Relaxed surfaces of Fe19GeGa3Te4 (Pmm2)

Miller indices refer to the conventional cell with roughly a = 3.6 Å, b = 10.6 Å, c = 10.6 Å. A slab's termination, or an adsorbate's site, needn't be the most stable one. Unless it was free, the lattice is the bulk crystal's, which may come from another functional.

A (001) slab (38 Fe, 6 Ga, 2 Ge and 8 Te atoms, net moment 106.5 μB), relaxed in r2SCAN with the first 24 atoms held:
54
Lattice="7.2901 0 0 3.6451 10.5675 0 0 0 24.8551" pbc="T T F"
Fe 1.823 1.312 11.124
Fe 5.468 1.312 11.124
Fe 1.823 3.938 11.141
Fe 5.468 3.938 11.141
Fe 5.468 6.63 11.141
Fe 9.113 6.63 11.141
Fe 5.468 9.256 11.124
Fe 9.113 9.256 11.124
Fe 0 0 12.43
Fe 3.645 0 12.43
Ga 3.645 2.618 12.432
Ga 7.29 2.618 12.432
Fe 3.645 5.284 12.426
Fe 7.29 5.284 12.426
Ga 3.645 7.95 12.432
Ga 7.29 7.95 12.432
Fe 1.823 1.304 13.733
Fe 5.468 1.304 13.733
Fe 1.823 3.939 13.712
Fe 5.468 3.939 13.712
Fe 5.468 6.628 13.712
Fe 9.113 6.628 13.712
Fe 5.468 9.264 13.733
Fe 9.113 9.264 13.733
Te 7.29 2.513 6.957
Te 3.645 8.054 6.957
Fe 0 0 7.51
Fe 1.771 1.419 8.634
Fe 5.519 1.419 8.634
Fe 5.416 9.148 8.634
Fe 9.164 9.148 8.634
Te 3.645 5.167 9.512
Te 7.29 5.4 9.512
Ge 3.645 0 9.602
Fe 7.29 2.687 9.801
Fe 3.645 7.881 9.801
Ge 0 0 9.947
Fe 3.645 2.547 9.944
Fe 7.29 8.021 9.944
Ga 3.645 0 14.916
Fe 7.29 2.554 14.913
Fe 3.645 8.014 14.913
Fe 3.645 2.679 15.056
Fe 7.29 7.889 15.056
Ga 0 0 15.222
Te 7.29 5.174 15.34
Te 3.645 5.394 15.34
Fe 1.882 1.419 16.222
Fe 5.408 1.419 16.222
Fe 5.527 9.149 16.222
Fe 9.053 9.149 16.222
Fe 3.645 0 17.363
Te 3.645 2.514 17.9
Te 7.29 8.054 17.9

A (010) slab (38 Fe, 6 Ga, 2 Ge and 8 Te atoms, net moment 106.3 μB), relaxed in r2SCAN:
54
Lattice="7.2901 0 0 3.6451 10.5924 0 0 0 24.8275" pbc="T T F"
Te 3.645 8.089 6.949
Te 7.29 2.51 6.968
Fe 0 -0.001 7.515
Fe 1.768 1.423 8.645
Fe 5.523 1.423 8.645
Fe 5.408 9.169 8.638
Fe 9.172 9.169 8.638
Te 3.645 5.172 9.486
Te 7.29 5.424 9.477
Ga 7.29 10.585 9.616
Fe 7.29 2.689 9.788
Fe 3.645 7.904 9.78
Fe 3.645 2.555 9.978
Fe 7.29 8.036 9.967
Ga 3.645 10.586 9.964
Fe 1.83 1.312 11.121
Fe 5.461 1.312 11.121
Fe 1.796 3.989 11.109
Fe 5.494 3.989 11.109
Fe 5.447 6.612 11.115
Fe 9.134 6.612 11.115
Fe 5.477 9.28 11.124
Fe 9.103 9.28 11.124
Fe 3.645 0.002 12.337
Ge 7.29 2.647 12.359
Fe 3.645 5.301 12.412
Fe 7.29 5.301 12.415
Ga 3.645 7.951 12.362
Fe 0 0.002 12.491
Ge 3.645 2.647 12.469
Ga 7.29 7.951 12.465
Fe 1.816 1.312 13.707
Fe 5.475 1.312 13.707
Fe 1.849 3.989 13.719
Fe 5.441 3.989 13.719
Fe 5.489 6.612 13.713
Fe 9.092 6.612 13.713
Fe 5.458 9.28 13.703
Fe 9.122 9.28 13.703
Fe 7.29 2.555 14.849
Fe 3.645 8.036 14.861
Ga 7.29 10.586 14.863
Fe 3.645 2.689 15.039
Fe 7.29 7.904 15.048
Ga 3.645 10.585 15.212
Te 7.29 5.172 15.341
Te 3.645 5.424 15.351
Fe 1.877 1.423 16.183
Fe 5.413 1.423 16.183
Fe 5.527 9.169 16.189
Fe 9.053 9.169 16.189
Fe 3.645 -0.001 17.313
Te 3.645 2.51 17.86
Te 7.29 8.089 17.878

A (122) slab (76 Fe, 12 Ga, 4 Ge and 16 Te atoms, net moment 214.8 μB), relaxed in r2SCAN with the first 40 atoms held:
108
Lattice="12.8586 0 0 4.1331 12.1547 0 0 0 27.2208" pbc="T T F"
Fe 2.122 1.511 12.205
Fe 0.042 0.026 12.259
Fe 6.502 0 12.269
Fe 8.67 1.467 12.274
Fe 10.765 3.042 12.283
Fe 12.857 4.594 12.276
Fe 2.091 6.145 12.269
Fe 4.188 7.717 12.278
Fe 6.353 9.191 12.284
Fe 12.817 9.154 12.291
Fe 8.494 10.672 12.276
Fe 14.927 10.671 12.278
Fe 10.737 7.68 12.351
Te 8.495 3.891 13.513
Te 6.43 6.762 13.509
Ga 10.796 0.791 13.573
Fe 12.883 2.324 13.551
Te 2.292 3.814 13.649
Fe 10.765 5.383 13.613
Ga 12.862 6.91 13.596
Fe 8.568 8.435 13.608
Fe 14.967 8.43 13.581
Ga 4.222 9.938 13.567
Ge 10.705 9.92 13.599
Fe 6.353 11.422 13.552
Fe 12.817 11.435 13.587
Te 4.363 0.942 13.656
Fe 0.055 0.027 14.815
Fe 8.698 1.559 14.893
Fe 10.791 3.111 14.887
Fe 12.883 4.661 14.879
Fe 2.122 6.234 14.889
Fe 4.286 7.708 14.895
Fe 10.751 7.671 14.902
Fe 6.428 9.188 14.887
Fe 12.86 9.187 14.888
Fe 8.568 10.672 14.879
Fe 14.967 10.697 14.87
Fe 10.737 12.138 14.885
Fe 8.67 6.197 14.962
Fe 15.252 10.933 7.408
Te 13.043 6.794 8.002
Te 10.629 10.142 7.989
Ge 10.683 0.91 8.352
Fe 14.848 8.691 8.389
Ga 4.291 9.833 8.362
Fe 12.997 11.259 8.396
Fe 12.705 9.092 9.598
Fe 16.895 12.13 9.675
Fe 8.762 1.414 9.817
Fe 10.849 2.843 9.802
Fe 12.989 4.676 9.78
Fe 14.832 6.278 9.813
Fe 4.16 7.837 9.821
Fe 6.197 9.314 9.815
Fe 14.96 10.703 9.761
Fe 8.607 10.765 9.779
Fe 10.725 12 9.817
Te 6.47 2.364 10.534
Te 4.311 5.356 10.502
Te 10.542 5.329 10.747
Te 8.452 8.229 10.745
Ga 13.002 2.302 10.89
Ga 6.352 11.543 10.879
Fe 4.38 0.727 11.014
Fe 10.826 0.771 11.022
Fe 2.107 3.902 11.015
Fe 12.747 6.945 10.96
Ga 14.882 8.472 11.018
Fe 10.682 9.809 10.951
Fe 4.216 9.986 11.008
Ge 12.821 11.328 11.028
Ga 10.73 5.384 16.135
Ge 8.569 8.405 16.127
Ga 14.998 8.542 16.139
Ga 12.932 11.406 16.142
Fe 10.907 0.813 16.22
Fe 8.612 3.86 16.235
Fe 6.425 6.917 16.215
Fe 12.859 6.96 16.165
Fe 10.736 9.88 16.201
Fe 4.303 10.036 16.227
Te 13.136 2.381 16.415
Te 6.477 11.677 16.405
Te 6.43 2.302 16.608
Te 4.277 5.333 16.632
Fe 8.815 1.531 17.35
Fe 10.715 3.087 17.418
Fe 12.832 4.849 17.383
Fe 8.544 6.126 17.431
Fe 14.873 6.349 17.384
Fe 10.77 7.637 17.445
Fe 4.312 7.846 17.358
Fe 8.697 10.608 17.393
Fe 10.819 11.997 17.379
Fe 6.403 9.173 17.507
Fe 12.829 9.154 17.45
Fe 15.1 10.781 17.538
Fe 8.711 8.371 18.528
Fe 10.66 5.508 18.629
Fe 14.842 8.591 18.725
Fe 12.935 11.245 18.713
Ga 12.944 6.795 18.939
Ga 10.623 10.042 18.936
Te 10.619 0.946 19.142
Te 4.32 9.73 19.174
Fe 10.733 7.668 19.866
Fe 12.706 9.079 19.887

A (122) slab (76 Fe, 12 Ga, 4 Ge and 16 Te atoms, net moment 211.8 μB), relaxed in r2SCAN with the first 40 atoms held:
108
Lattice="12.8586 0 0 4.1331 12.1547 0 0 0 24.8487" pbc="T T F"
Fe 4.188 2.994 11.046
Fe 0.001 0 11.12
Fe 6.428 0.001 11.118
Fe 2.108 1.51 11.101
Fe 8.568 1.484 11.11
Fe 10.737 2.951 11.116
Fe 12.831 4.526 11.124
Fe 14.924 6.078 11.118
Fe 4.158 7.628 11.111
Fe 6.255 9.201 11.12
Fe 14.884 10.638 11.133
Fe 8.419 10.675 11.126
Fe 12.803 9.164 11.193
Fe 4.286 0.751 12.394
Fe 10.751 0.764 12.429
Ga 12.862 2.275 12.414
Fe 2.091 3.807 12.393
Te 10.562 5.375 12.355
Te 8.497 8.245 12.351
Ga 14.929 8.394 12.438
Fe 4.175 9.914 12.423
Ga 6.289 11.422 12.409
Ge 12.771 11.404 12.44
Te 6.43 2.426 12.498
Te 4.359 5.298 12.49
Fe 12.831 6.866 12.454
Fe 10.635 9.919 12.45
Fe 0.042 0.026 13.711
Fe 6.502 0 13.721
Fe 2.122 1.511 13.657
Fe 8.67 1.467 13.726
Fe 10.765 3.042 13.735
Fe 12.857 4.594 13.728
Fe 2.091 6.145 13.721
Fe 4.188 7.717 13.73
Fe 6.353 9.191 13.737
Fe 12.817 9.154 13.743
Fe 8.494 10.672 13.728
Fe 14.927 10.671 13.73
Fe 10.737 7.68 13.803
Te 15.087 8.263 6.851
Te 12.703 11.612 6.851
Fe 10.986 0.47 7.232
Ge 12.863 2.172 7.269
Fe 3.953 10.212 7.257
Ga 6.189 11.474 7.264
Fe 14.719 10.534 8.481
Fe 0.022 0.007 8.586
Fe 6.509 0.093 8.609
Fe 8.57 1.34 8.645
Fe 2.056 1.488 8.601
Fe 10.853 2.728 8.614
Fe 12.813 4.269 8.621
Fe 2.173 6.127 8.605
Fe 4.018 7.67 8.639
Fe 6.079 9.394 8.601
Fe 8.174 10.74 8.617
Fe 4.253 3.041 8.681
Fe 6.166 4.415 8.782
Te 8.664 3.86 9.41
Te 6.433 6.964 9.393
Te 12.581 6.79 9.568
Te 10.485 9.705 9.562
Ga 4.274 0.77 9.759
Fe 6.412 2.219 9.804
Ga 2.11 3.804 9.763
Fe 4.165 5.353 9.801
Fe 14.8 8.382 9.806
Fe 12.705 11.299 9.804
Ge 10.724 0.615 9.869
Fe 12.861 2.235 9.894
Ga 4.039 9.928 9.868
Fe 6.25 11.446 9.89
Ga 10.88 0.718 15.004
Fe 12.97 2.294 15.049
Ga 12.812 6.872 14.967
Fe 14.911 8.445 14.968
Ge 10.638 9.89 14.969
Ga 4.185 10.042 14.992
Fe 12.819 11.37 14.975
Fe 6.358 11.515 15.049
Fe 10.76 5.336 15.117
Fe 8.514 8.453 15.124
Te 4.435 0.95 15.281
Te 2.32 3.884 15.269
Te 8.483 3.742 15.453
Te 6.28 6.804 15.468
Fe 8.776 1.286 16.238
Fe 10.877 2.97 16.209
Fe 8.799 6.292 16.237
Fe 10.741 7.683 16.222
Fe 4.047 7.883 16.248
Fe 6.31 9.326 16.212
Fe 12.751 4.573 16.304
Fe 14.82 6.369 16.28
Fe 12.798 9.14 16.299
Fe 8.432 10.58 16.324
Fe 14.874 10.623 16.297
Fe 10.815 11.955 16.258
Fe 0.198 0.123 16.363
Fe 12.727 6.952 17.468
Fe 10.695 9.798 17.467
Fe 10.946 0.406 17.623
Ga 14.888 8.469 17.632
Fe 3.923 10.197 17.624
Ga 12.827 11.35 17.63
Te 12.675 2.381 17.979
Te 6.347 11.201 18.006

A (110) slab (76 Fe, 12 Ga, 4 Ge and 16 Te atoms, net moment 210.5 μB), relaxed in r2SCAN with the first 42 atoms held:
108
Lattice="10.5924 0 0 0 11.1785 0 0 0 27.605" pbc="T T F"
Fe 2.576 1.239 11.413
Fe 8.016 1.235 11.412
Ga 0.004 1.286 11.43
Te 5.297 1.449 11.486
Fe 1.305 8.163 11.874
Fe 3.949 8.183 11.88
Fe 6.638 8.18 11.879
Fe 9.288 8.156 11.871
Te 2.783 3.806 12.299
Te 7.804 3.806 12.299
Fe 10.591 3.806 12.299
Fe 1.305 10.628 12.724
Fe 3.949 10.609 12.717
Fe 6.638 10.611 12.718
Fe 9.288 10.636 12.727
Te 5.297 6.164 13.112
Ga 0.004 6.326 13.168
Fe 2.576 6.374 13.184
Fe 8.016 6.378 13.186
Fe 1.284 1.941 13.583
Fe 9.305 1.94 13.583
Fe 0.002 8.801 14.022
Ga 2.617 8.801 14.022
Fe 5.294 8.801 14.022
Ge 7.978 8.801 14.022
Fe 1.284 4.483 14.46
Fe 9.305 4.485 14.461
Fe 2.576 0.05 14.859
Fe 8.016 0.046 14.858
Ga 0.004 0.098 14.875
Te 5.297 0.26 14.931
Fe 1.305 6.975 15.319
Fe 3.949 6.994 15.326
Fe 6.638 6.991 15.325
Fe 9.288 6.967 15.317
Te 2.783 2.618 15.745
Te 7.804 2.618 15.745
Fe 10.591 2.618 15.745
Fe 1.305 9.44 16.17
Fe 3.949 9.42 16.163
Fe 6.638 9.423 16.164
Fe 9.288 9.447 16.172
Ga 2.598 10.933 7.225
Ge 7.98 10.915 7.232
Fe 5.324 11.009 7.409
Fe 10.574 11.131 7.419
Te 5.287 2.402 7.569
Fe 1.265 7.063 7.762
Fe 9.367 7.06 7.764
Fe 2.548 2.176 8.094
Fe 8.046 2.161 8.064
Ga 0.004 2.394 8.055
Te 2.591 4.919 8.423
Te 8.01 4.913 8.408
Fe 3.903 9.244 8.547
Fe 1.259 9.313 8.549
Fe 6.686 9.244 8.558
Fe 9.315 9.305 8.564
Fe 0.003 4.999 8.996
Fe 3.98 0.56 9.306
Fe 6.624 0.588 9.321
Fe 1.311 0.578 9.368
Fe 9.265 0.584 9.38
Te 5.298 7.212 9.54
Fe 2.604 7.434 9.797
Fe 7.996 7.433 9.79
Ga 0.012 7.495 9.869
Fe 1.3 3.122 10.143
Fe 9.276 3.114 10.133
Fe 5.294 9.937 10.587
Ga 2.627 9.954 10.618
Ge 7.961 9.954 10.622
Fe 10.589 9.993 10.653
Fe 1.343 5.627 10.988
Fe 9.25 5.625 10.986
Ga 0.003 5.118 16.588
Fe 2.596 5.15 16.643
Fe 7.999 5.152 16.63
Te 5.295 4.948 16.67
Fe 1.349 0.787 17.082
Fe 9.244 0.784 17.08
Fe 10.589 7.634 17.36
Ga 2.6 7.662 17.394
Fe 5.29 7.675 17.412
Ge 7.992 7.66 17.39
Fe 1.281 3.289 17.895
Fe 9.311 3.289 17.895
Ga 0.006 10.09 18.175
Fe 2.633 10.14 18.27
Fe 7.964 10.144 18.271
Fe 1.285 5.906 18.645
Fe 9.3 5.897 18.65
Te 5.295 10.254 18.574
Fe 3.871 5.907 18.718
Fe 6.724 5.902 18.722
Fe 0.002 1.444 19.089
Fe 1.239 8.226 19.515
Fe 9.336 8.22 19.512
Fe 3.773 8.219 19.56
Fe 6.801 8.208 19.553
Te 2.64 1.513 19.659
Te 7.957 1.5 19.661
Fe 2.483 4.201 19.828
Fe 8.113 4.192 19.834
Ga 0.002 4.226 19.979
Fe 1.247 10.532 20.254
Fe 9.367 10.523 20.256
Te 5.29 6.314 20.88

A (112) slab (76 Fe, 12 Ga, 4 Ge and 16 Te atoms, net moment 213 μB), relaxed in r2SCAN with the first 44 atoms held:
108
Lattice="11.1785 0 0 -2.3772 12.637 0 0 0 27.3127" pbc="T T F"
Fe 9.99 1.878 11.445
Te 3.806 5.156 11.368
Fe 8.801 8.199 11.443
Te 2.618 11.244 11.518
Fe 3.13 0.564 11.777
Fe 8.156 3.679 11.819
Fe 6.994 10.038 11.803
Fe 5.186 11.901 12.147
Ga 1.286 2.341 12.162
Fe 6.378 5.462 12.227
Te 0.26 8.693 12.207
Fe 5.672 1.042 12.512
Fe -0.543 4.145 12.536
Fe -1.759 10.495 12.504
Fe 3.806 2.82 12.888
Ge 8.801 5.95 12.907
Ga 7.613 12.323 12.871
Fe 8.163 1.493 13.244
Fe 1.94 4.598 13.263
Fe 6.991 7.784 13.269
Fe 1.239 0.177 13.551
Ga 6.326 3.289 13.619
Fe 0.046 6.373 13.629
Te 4.975 9.58 13.571
Fe 10.628 1.957 13.957
Fe 4.485 5.077 13.998
Fe 9.423 8.241 13.972
Fe 8.801 3.757 14.334
Te 2.618 7.035 14.256
Fe 7.613 10.078 14.332
Te 3.806 0.486 14.406
Fe 1.941 2.443 14.665
Fe 6.967 5.558 14.707
Fe 5.806 11.918 14.691
Fe 6.374 1.143 15.036
Ga 0.098 4.22 15.051
Fe 5.189 7.341 15.115
Te -0.928 10.572 15.096
Fe 4.483 2.921 15.4
Fe 9.447 6.025 15.424
Fe 8.231 12.374 15.393
Ga 8.801 1.565 15.76
Fe 2.618 4.699 15.776
Ge 7.613 7.829 15.795
Ge -0.052 2.285 7.228
Te 7.694 5.961 7.42
Fe 9.344 3.948 7.675
Fe 4.397 0.771 7.779
Ga 6.2 12.292 7.93
Fe 2.277 2.618 8.009
Te 4.886 3.341 8.109
Fe 6.813 1.416 8.33
Fe 0.561 4.409 8.416
Fe 10.968 0.182 8.655
Fe 9.916 6.342 8.773
Te 1.315 6.876 8.815
Fe 9.253 1.883 8.955
Fe 8.233 8.11 9.021
Fe 1.896 11.416 9.052
Ga 2.383 0.403 9.246
Fe 7.428 3.764 9.265
Fe 6.369 10.248 9.39
Fe 4.369 11.963 9.593
Fe 0.61 2.272 9.732
Fe -0.578 8.596 9.71
Ga 8.844 10.454 9.903
Fe 4.945 1.034 10.074
Ge 9.925 4.099 10.123
Fe 3.124 2.75 10.337
Fe 8.068 5.92 10.365
Fe 6.944 12.305 10.418
Te 6.053 7.786 10.54
Fe 1.281 4.572 10.734
Ga 7.485 1.488 10.767
Fe 0.013 10.985 10.772
Fe 5.66 3.262 11.039
Fe 0.626 0.068 11.089
Fe -0.467 6.355 11.097
Fe 6.97 3.386 16.111
Fe 0.73 6.468 16.186
Fe 5.868 9.683 16.215
Fe 0.124 1.907 16.418
Ga 5.076 5.181 16.445
Fe -1.069 8.248 16.437
Fe 9.395 3.873 16.829
Fe 8.2 10.201 16.797
Te 3.885 11.595 16.887
Fe 3.276 6.869 17.007
Fe 7.552 5.599 17.147
Fe 6.468 12.03 17.087
Te 2.718 2.259 17.394
Fe 7.01 1.378 17.501
Fe 5.782 7.379 17.532
Fe 0.637 4.112 17.583
Fe 4.026 9.065 17.677
Fe 5.248 3.181 17.838
Te 1.367 8.691 17.83
Ga 9.938 6.264 17.92
Fe 9.565 1.886 18.224
Fe 8.032 8.071 18.209
Fe 3.067 4.768 18.286
Te 8.714 12.379 18.341
Fe 1.126 6.243 18.628
Ga 7.545 3.434 18.833
Fe 5.531 5.362 18.928
Fe 9.952 4.186 19.222
Fe 7.978 5.827 19.445
Te 1.157 4.346 20.35

A (101) slab (76 Fe, 12 Ga, 4 Ge and 16 Te atoms, net moment 210.5 μB), relaxed in r2SCAN with the first 42 atoms held:
108
Lattice="10.5675 0 0 0 11.202 0 0 0 27.609" pbc="T T F"
Ga 0 9.914 11.429
Fe 2.567 9.953 11.415
Fe 8 9.953 11.415
Te 5.284 9.757 11.483
Fe 1.312 3.013 11.876
Fe 3.938 2.996 11.882
Fe 6.63 2.996 11.882
Fe 9.256 3.013 11.876
Fe 0 7.382 12.3
Te 2.79 7.379 12.301
Te 7.777 7.379 12.301
Fe 1.304 0.545 12.725
Fe 9.264 0.545 12.725
Fe 3.939 0.565 12.718
Fe 6.628 0.565 12.718
Te 5.284 5.009 13.117
Ge 0 4.845 13.173
Fe 2.564 4.808 13.186
Fe 8.004 4.808 13.186
Fe 1.283 9.247 13.586
Fe 9.285 9.247 13.586
Fe 0 2.371 14.024
Ga 2.618 2.368 14.025
Fe 5.284 2.374 14.023
Ga 7.95 2.368 14.025
Fe 1.286 6.704 14.461
Fe 9.281 6.704 14.461
Te 5.284 10.943 14.929
Ga 0 11.1 14.875
Fe 2.567 11.139 14.862
Fe 8 11.139 14.862
Fe 1.312 4.199 15.323
Fe 3.938 4.183 15.328
Fe 6.63 4.183 15.328
Fe 9.256 4.199 15.323
Fe 0 8.568 15.747
Te 2.79 8.565 15.748
Te 7.777 8.565 15.748
Fe 1.304 1.731 16.172
Fe 9.264 1.731 16.172
Fe 3.939 1.751 16.165
Fe 6.628 1.751 16.165
Ga 2.598 0.244 7.223
Ga 7.97 0.244 7.223
Fe 0 0.042 7.417
Fe 5.284 0.171 7.419
Te 5.284 8.803 7.549
Fe 1.244 4.124 7.779
Fe 9.324 4.124 7.779
Ga 0 8.801 8.053
Fe 2.545 9.017 8.088
Fe 8.022 9.017 8.088
Te 2.588 6.272 8.412
Te 7.98 6.272 8.412
Fe 1.266 1.864 8.546
Fe 3.891 1.949 8.548
Fe 6.676 1.949 8.548
Fe 9.301 1.864 8.546
Fe 0 6.193 8.99
Fe 3.962 10.626 9.315
Fe 6.605 10.626 9.315
Fe 1.313 10.618 9.369
Fe 9.254 10.618 9.369
Te 5.284 3.972 9.549
Fe 2.59 3.745 9.807
Fe 7.977 3.745 9.807
Ge 0 3.668 9.877
Fe 1.306 8.072 10.142
Fe 9.262 8.072 10.142
Fe 0 1.178 10.649
Ga 2.628 1.215 10.619
Fe 5.284 1.241 10.573
Ga 7.94 1.215 10.619
Fe 1.338 5.563 10.978
Fe 9.229 5.563 10.978
Ge 0 6.068 16.606
Fe 2.575 6.033 16.657
Fe 7.992 6.033 16.657
Te 5.284 6.163 16.676
Fe 1.32 10.391 17.067
Fe 9.248 10.391 17.067
Ga 2.602 3.528 17.395
Ga 7.966 3.528 17.395
Fe 0 3.569 17.374
Fe 5.284 3.487 17.463
Fe 1.285 7.908 17.926
Fe 9.282 7.908 17.926
Fe 2.612 0.998 18.234
Fe 7.955 0.998 18.234
Ga 0 1.106 18.173
Te 5.284 0.913 18.588
Fe 1.306 5.318 18.672
Fe 9.261 5.318 18.672
Fe 3.893 5.229 18.794
Fe 6.675 5.229 18.794
Fe 0 9.773 19.1
Fe 3.725 2.884 19.513
Fe 6.843 2.884 19.513
Fe 1.247 2.992 19.514
Fe 9.32 2.992 19.514
Te 2.622 9.711 19.643
Te 7.945 9.711 19.643
Fe 2.569 6.986 19.856
Fe 7.999 6.986 19.856
Ge 0 6.972 20.001
Fe 1.241 0.683 20.257
Fe 9.327 0.683 20.257
Te 5.284 6.172 20.788

A (102) slab (76 Fe, 12 Ga, 4 Ge and 16 Te atoms, net moment 213 μB), relaxed in r2SCAN with the first 40 atoms held:
108
Lattice="10.5675 0 0 0 12.8586 0 0 0 27.09" pbc="T T F"
Fe 0 2.065 11.714
Ga 2.618 2.063 11.716
Fe 5.284 2.068 11.712
Ga 7.95 2.063 11.716
Fe 0 8.497 11.712
Te 2.79 8.495 11.714
Te 7.777 8.495 11.714
Fe 1.312 4.174 12.475
Fe 3.938 4.16 12.485
Fe 6.63 4.16 12.485
Fe 9.256 4.174 12.475
Fe 1.283 10.639 12.451
Fe 9.285 10.639 12.451
Te 5.284 6.43 13.135
Ge 0 6.287 13.234
Ga 0 12.77 13.197
Fe 2.567 12.803 13.174
Fe 8 12.803 13.174
Fe 2.564 6.255 13.256
Fe 8.004 6.255 13.256
Te 5.284 12.633 13.291
Fe 3.939 2.042 13.943
Fe 6.628 2.042 13.943
Fe 1.304 2.025 13.955
Fe 9.264 2.025 13.955
Fe 1.286 8.424 13.976
Fe 9.281 8.424 13.976
Fe 0 4.132 14.717
Ga 2.618 4.13 14.718
Fe 5.284 4.134 14.715
Ga 7.95 4.13 14.718
Fe 0 10.564 14.715
Te 2.79 10.562 14.717
Te 7.777 10.562 14.717
Fe 1.312 6.241 15.478
Fe 3.938 6.227 15.488
Fe 6.63 6.227 15.488
Fe 9.256 6.241 15.478
Fe 1.283 12.705 15.454
Fe 9.285 12.705 15.454
Te 5.284 2.157 6.892
Ge 0 2.267 7.223
Fe 2.516 2.049 7.455
Fe 8.052 2.049 7.455
Fe 1.355 4.183 8.13
Fe 9.212 4.183 8.13
Te 2.531 6.505 8.254
Te 8.037 6.505 8.254
Ga 2.614 0.028 8.815
Ga 7.954 0.028 8.815
Fe 0 0.189 8.832
Fe 5.284 0.356 8.796
Fe 0 6.386 8.913
Fe 1.31 2.155 9.548
Fe 9.258 2.155 9.548
Fe 3.939 2.269 9.451
Fe 6.628 2.269 9.451
Fe 1.228 8.479 9.555
Fe 9.339 8.479 9.555
Te 5.284 10.734 9.607
Te 5.284 4.514 10.095
Ga 0 10.682 10.082
Fe 2.615 4.312 10.248
Fe 7.953 4.312 10.248
Ge 0 4.235 10.314
Fe 2.574 10.845 10.296
Fe 7.993 10.845 10.296
Fe 1.357 6.34 10.978
Fe 9.211 6.34 10.978
Fe 1.291 12.813 10.989
Fe 3.964 12.842 10.963
Fe 6.603 12.842 10.963
Fe 9.276 12.813 10.989
Ga 0 1.97 16.122
Fe 2.611 1.907 16.2
Fe 7.957 1.907 16.2
Fe 2.572 8.294 16.202
Fe 7.995 8.294 16.202
Ge 0 8.38 16.206
Te 5.284 1.745 16.333
Te 5.284 8.629 16.284
Fe 1.305 4.044 16.969
Fe 3.978 4.003 17.03
Fe 6.589 4.003 17.03
Fe 9.262 4.044 16.969
Fe 1.322 10.462 17.004
Fe 9.245 10.462 17.004
Fe 0 12.563 17.529
Fe 0 6.129 17.63
Ga 2.622 6.101 17.591
Fe 5.284 6.11 17.626
Ga 7.945 6.101 17.591
Te 2.548 12.583 18.169
Te 8.02 12.583 18.169
Fe 1.291 2.004 18.312
Fe 9.276 2.004 18.312
Fe 3.785 8.141 18.417
Fe 6.782 8.141 18.417
Fe 1.298 8.253 18.379
Fe 9.269 8.253 18.379
Fe 2.599 3.988 19.127
Fe 7.969 3.988 19.127
Ga 0 3.923 19.385
Te 5.284 3.756 19.71
Fe 1.301 6.1 19.68
Fe 3.979 6.124 19.691
Fe 6.588 6.124 19.691
Fe 9.267 6.1 19.68

A (121) slab (76 Fe, 12 Ga, 4 Ge and 16 Te atoms, net moment 212.8 μB), relaxed in r2SCAN with the first 44 atoms held:
108
Lattice="11.202 0 0 2.3722 12.6171 0 0 0 27.3176" pbc="T T F"
Fe 11.2 4.426 11.446
Te 6.195 7.455 11.365
Fe 12.39 10.734 11.446
Te 5.009 1.395 11.527
Fe 9.392 2.585 11.803
Fe 10.562 8.926 11.817
Fe 5.513 12.048 11.78
Fe 7.58 0.722 12.145
Te 2.631 3.931 12.204
Fe 8.766 7.162 12.23
Ga 3.661 10.269 12.159
Fe 0.621 2.13 12.505
Fe 1.827 8.468 12.533
Fe 8.056 11.573 12.514
Ga 10.02 0.309 12.877
Ga 11.206 6.657 12.904
Fe 6.192 9.793 12.889
Fe 9.392 4.84 13.274
Fe 4.327 8.016 13.265
Fe 10.562 11.123 13.251
Te 7.379 3.038 13.573
Fe 2.436 6.243 13.632
Ge 8.729 9.316 13.62
Fe 3.622 12.426 13.551
Fe 11.823 4.382 13.974
Fe 6.87 7.535 13.996
Fe 13.029 10.652 13.957
Fe 10.014 2.543 14.332
Te 5.009 5.572 14.252
Fe 11.204 8.851 14.333
Te 6.195 12.129 14.414
Fe 8.206 0.702 14.69
Fe 9.376 7.043 14.704
Fe 4.327 10.165 14.667
Ga 2.474 8.386 15.046
Fe 8.766 11.456 15.031
Te 1.445 2.048 15.091
Fe 7.58 5.278 15.117
Fe 10.637 0.247 15.392
Fe 11.843 6.585 15.42
Fe 6.87 9.689 15.401
Ga 10.02 4.774 15.79
Fe 5.006 7.91 15.776
Ga 11.206 11.043 15.764
Ga 2.345 10.361 7.236
Te 10.097 6.662 7.429
Fe 11.724 8.682 7.664
Fe 6.769 11.839 7.793
Ge 8.575 0.35 7.934
Fe 4.693 9.974 8.03
Te 7.308 9.279 8.106
Fe 9.212 11.221 8.326
Fe 2.94 8.235 8.397
Fe 13.325 12.469 8.673
Te 3.675 5.77 8.806
Fe 12.312 6.296 8.781
Fe 11.658 10.727 8.944
Fe 10.642 4.52 9.024
Fe 4.267 1.216 9.069
Ga 4.75 12.205 9.247
Fe 9.839 8.861 9.264
Fe 8.784 2.371 9.384
Fe 6.758 0.683 9.61
Fe 1.807 4.031 9.712
Fe 2.986 10.356 9.723
Ga 11.254 2.183 9.912
Ga 12.338 8.523 10.115
Fe 7.334 11.581 10.081
Fe 9.329 0.322 10.429
Fe 10.465 6.71 10.374
Fe 5.516 9.867 10.351
Te 8.459 4.825 10.533
Fe 3.664 8.061 10.722
Fe 2.392 1.644 10.775
Ge 9.883 11.109 10.766
Fe 8.053 9.347 11.025
Fe 1.907 6.271 11.104
Fe 2.998 12.547 11.091
Fe 9.37 9.223 16.121
Fe 8.27 2.936 16.208
Fe 3.121 6.151 16.191
Fe 1.329 4.367 16.423
Ge 7.474 7.429 16.445
Fe 2.505 10.693 16.416
Fe 10.601 2.424 16.792
Fe 11.795 8.729 16.829
Te 6.284 1.022 16.869
Fe 5.662 5.75 17.018
Fe 8.869 0.602 17.087
Fe 9.953 6.997 17.148
Te 5.101 10.347 17.403
Fe 8.17 5.232 17.527
Fe 9.404 11.229 17.5
Fe 3.019 8.488 17.584
Fe 6.417 3.55 17.666
Te 3.762 3.921 17.822
Fe 7.636 9.427 17.834
Ga 12.331 6.344 17.909
Fe 10.414 4.567 18.22
Fe 11.964 10.716 18.214
Te 11.117 0.238 18.326
Fe 5.433 7.84 18.312
Fe 3.496 6.36 18.635
Ga 9.941 9.181 18.839
Fe 7.917 7.253 18.927
Fe 12.357 8.421 19.223
Fe 10.376 6.801 19.452
Te 3.532 8.25 20.366
